Relaxed structures: Fm-3m PrH2(111) on I41/amd TiO2(101)

6 cells of PrH2(111) on 4 of TiO2(101), with [10-1] along [010]; the film is strained by +0.6% and −3.4% in the plane and +0.7% along its normal. The learned potential PET-MAD placed the film on the substrate, for up to three pairs of terminations. DFT then relaxed up to 6 Å on each side of the interface, with the rest of the substrate held and the rest of the film rigid, and the same atoms of each slab alone.

The interface (48 H, 96 O, 24 Pr and 48 Ti atoms), relaxed in r2SCAN+rVV10:
216
Lattice="3.7853 0 0 0 20.4832 0 0 0 46.08" pbc="T T F"
O 3.781 0.949 6.763
O 1.888 6.07 6.763
O 3.781 11.191 6.763
O 1.888 16.312 6.763
O 1.89 3.062 7.396
O 3.783 8.183 7.396
O 1.89 13.304 7.396
O 3.783 18.425 7.396
Ti 3.782 2.561 7.618
Ti 1.889 7.681 7.618
Ti 3.782 12.802 7.618
Ti 1.889 17.923 7.618
O 3.782 4.516 8.168
Ti 1.884 4.893 8.185
O 1.89 9.637 8.168
Ti 3.777 10.013 8.185
O 3.782 14.757 8.168
Ti 1.884 15.134 8.185
O 1.89 19.878 8.168
Ti 3.777 20.255 8.185
O 3.784 1.625 9.127
O 1.891 6.746 9.127
O 3.784 11.867 9.127
O 1.891 16.988 9.127
O 1.891 4.502 10.224
O 3.784 9.622 10.224
O 1.891 14.743 10.224
O 3.784 19.864 10.224
Ti 0.004 1.138 11.021
Ti 1.897 6.258 11.021
Ti 0.004 11.379 11.021
Ti 1.897 16.5 11.021
O 1.893 1.54 11.148
O 0 6.661 11.148
O 1.893 11.782 11.148
O 0 16.902 11.148
O 0 3.019 11.703
O 1.893 8.14 11.703
O 0 13.26 11.703
O 1.893 18.381 11.703
Ti 1.893 3.386 11.849
Ti 0 8.506 11.849
Ti 1.893 13.627 11.849
Ti 0 18.748 11.849
O 0 0.109 12.582
O 1.893 5.229 12.582
O 0 10.35 12.582
O 1.893 15.471 12.582
O 1.893 3.053 13.754
O 0 8.174 13.754
O 1.893 13.295 13.754
O 0 18.415 13.754
Ti 1.893 4.897 14.487
Ti 0 10.018 14.487
Ti 1.893 15.138 14.487
Ti 0 20.259 14.487
O 1.893 0.143 14.633
O 0 5.264 14.633
O 1.893 10.385 14.633
O 0 15.505 14.633
O 0 1.62 15.22
O 1.893 6.74 15.22
O 0 11.861 15.22
O 1.893 16.982 15.22
Ti 1.893 1.986 15.366
Ti 0 7.107 15.366
Ti 1.893 12.228 15.366
Ti 0 17.349 15.366
O 1.893 3.83 16.1
O 0 8.951 16.1
O 1.893 14.072 16.1
O 0 19.193 16.1
O 1.893 1.654 17.271
O 0 6.775 17.271
O 1.893 11.896 17.271
O 0 17.016 17.271
Ti 1.893 3.498 18.004
Ti 0 8.619 18.004
Ti 1.893 13.739 18.004
Ti 0 18.86 18.004
O 0 3.865 18.15
O 1.893 8.985 18.15
O 0 14.106 18.15
O 1.893 19.227 18.15
O 0 0.221 18.738
O 1.893 5.341 18.738
O 0 10.462 18.738
O 1.893 15.583 18.738
Ti 1.893 0.588 18.884
Ti 0 5.708 18.884
Ti 1.893 10.829 18.884
Ti 0 15.95 18.884
O 1.893 2.431 19.617
O 0 7.552 19.617
O 1.893 12.673 19.617
O 0 17.794 19.617
O 1.893 0.255 20.788
O 0 5.376 20.788
O 1.893 10.497 20.788
O 0 15.617 20.788
Ti 1.893 2.099 21.521
Ti 0 7.219 21.521
Ti 1.893 12.34 21.521
Ti 0 17.461 21.521
O 3.744 2.423 21.675
O 1.871 7.59 21.727
O 0.042 12.665 21.675
O 1.915 17.832 21.727
O 1.838 3.928 22.231
O 1.947 14.17 22.231
Ti 3.741 4.302 22.33
O 3.771 9.056 22.311
Ti 0.045 14.544 22.33
O 0.014 19.297 22.311
Ti 1.871 9.426 22.352
Ti 1.915 19.667 22.352
O 1.771 1.069 23.203
O 3.618 6.062 23.156
O 2.014 11.311 23.203
O 0.168 16.304 23.156
O 3.604 3.732 24.287
O 0.181 13.974 24.287
O 1.806 9.112 24.372
O 1.98 19.354 24.372
Ti 1.695 0.787 25.005
Ti 3.433 5.511 25.016
Ti 2.092 11.029 25.005
Ti 0.353 15.753 25.016
O 1.549 5.912 25.172
O 2.237 16.154 25.172
Ti 1.517 7.821 25.58
Ti 2.269 18.062 25.58
O 3.519 0.702 25.833
O 0.268 10.943 25.834
Ti 3.402 2.693 25.862
O 3.416 7.362 25.862
Ti 0.385 12.934 25.861
O 0.37 17.604 25.862
O 1.528 2.391 26.258
O 2.258 12.633 26.258
O 3.328 4.565 26.722
O 0.459 14.807 26.722
O 1.48 8.666 27.197
O 2.306 18.909 27.196
H 3.289 2.548 27.907
H 0.498 12.79 27.907
H 1.317 6.219 28.132
H 2.47 16.461 28.132
Pr 1.367 3.982 28.23
Pr 2.42 14.224 28.23
Pr 2.756 0.406 28.402
Pr 3.204 7.429 28.411
Pr 1.032 10.647 28.401
Pr 0.583 17.671 28.411
H 2.972 9.631 29.105
H 0.815 19.873 29.106
H 1.072 1.742 29.277
H 3.18 5.141 29.332
H 2.716 11.983 29.277
H 0.607 15.383 29.332
H 1.173 8.392 29.548
H 2.614 18.634 29.548
H 1.101 3.942 30.735
H 2.687 14.183 30.735
H 2.841 0.513 30.808
H 0.947 10.754 30.808
H 2.968 7.338 30.878
H 0.821 17.579 30.878
Pr 0.969 1.733 31.72
Pr 2.96 5.092 31.722
Pr 2.82 11.974 31.72
Pr 0.829 15.333 31.721
Pr 1.043 8.501 31.805
Pr 2.746 18.743 31.805
H 2.867 2.864 32.552
H 1.054 6.26 32.559
H 2.917 9.719 32.567
H 0.921 13.105 32.552
H 2.735 16.502 32.559
H 0.873 19.961 32.567
H 0.948 1.7 34.084
H 2.841 5.114 34.084
H 0.948 8.528 34.084
H 2.841 11.942 34.084
H 0.948 15.356 34.084
H 2.841 18.77 34.084
Pr 2.841 2.879 34.973
Pr 0.948 6.293 34.973
Pr 2.841 9.707 34.973
Pr 0.948 13.12 34.973
Pr 2.841 16.534 34.973
Pr 0.948 19.948 34.973
H 2.841 0.637 35.885
H 0.948 4.051 35.885
H 2.841 7.465 35.885
H 0.948 10.879 35.885
H 2.841 14.293 35.885
H 0.948 17.707 35.885
H 2.84 2.888 37.405
H 0.947 6.301 37.405
H 2.84 9.715 37.405
H 0.947 13.129 37.405
H 2.84 16.543 37.405
H 0.947 19.957 37.405
Pr 2.842 0.647 38.219
Pr 0.949 4.061 38.219
Pr 2.842 7.475 38.219
Pr 0.949 10.888 38.219
Pr 2.842 14.302 38.219
Pr 0.949 17.716 38.219
H 0.948 1.821 39.199
H 2.84 5.234 39.199
H 0.948 8.648 39.199
H 2.84 12.062 39.199
H 0.948 15.476 39.199
H 2.84 18.89 39.199

The strained slab of Fm-3m PrH2(111) alone (48 H and 24 Pr atoms), relaxed in r2SCAN+rVV10:
72
Lattice="3.7853 0 0 0 20.4832 0 0 0 25.6" pbc="T T F"
H 2.846 2.749 7.091
H 0.953 6.163 7.091
H 2.846 9.577 7.091
H 0.953 12.991 7.091
H 2.846 16.404 7.091
H 0.953 19.818 7.091
Pr 2.846 0.501 8.064
Pr 0.954 3.915 8.064
Pr 2.846 7.329 8.064
Pr 0.953 10.743 8.064
Pr 2.846 14.157 8.064
Pr 0.953 17.571 8.064
H 0.953 1.677 8.796
H 2.846 5.091 8.796
H 0.953 8.505 8.796
H 2.846 11.919 8.796
H 0.953 15.333 8.796
H 2.846 18.747 8.796
H 2.847 0.528 10.362
H 0.955 3.941 10.362
H 2.847 7.355 10.362
H 0.955 10.769 10.362
H 2.847 14.183 10.362
H 0.954 17.597 10.362
Pr 0.955 1.706 11.209
Pr 2.847 5.12 11.209
Pr 0.955 8.534 11.209
Pr 2.848 11.948 11.209
Pr 0.955 15.361 11.209
Pr 2.847 18.775 11.209
H 2.847 2.874 12.064
H 0.955 6.288 12.064
H 2.848 9.701 12.064
H 0.955 13.115 12.064
H 2.847 16.529 12.064
H 0.955 19.943 12.064
H 0.956 1.711 13.569
H 2.849 5.125 13.569
H 0.956 8.539 13.569
H 2.849 11.953 13.569
H 0.956 15.367 13.569
H 2.849 18.78 13.569
Pr 2.849 2.89 14.459
Pr 0.956 6.304 14.459
Pr 2.849 9.717 14.459
Pr 0.956 13.131 14.459
Pr 2.849 16.545 14.459
Pr 0.956 19.959 14.459
H 2.849 0.648 15.371
H 0.956 4.062 15.371
H 2.849 7.476 15.371
H 0.956 10.89 15.371
H 2.849 14.304 15.371
H 0.956 17.718 15.371
H 2.848 2.899 16.891
H 0.955 6.312 16.891
H 2.848 9.726 16.891
H 0.955 13.14 16.891
H 2.848 16.554 16.891
H 0.955 19.968 16.891
Pr 2.849 0.658 17.705
Pr 0.957 4.072 17.705
Pr 2.849 7.485 17.705
Pr 0.957 10.899 17.705
Pr 2.849 14.313 17.705
Pr 0.957 17.727 17.705
H 0.955 1.831 18.685
H 2.848 5.245 18.685
H 0.955 8.659 18.685
H 2.848 12.073 18.685
H 0.955 15.487 18.685
H 2.848 18.901 18.685
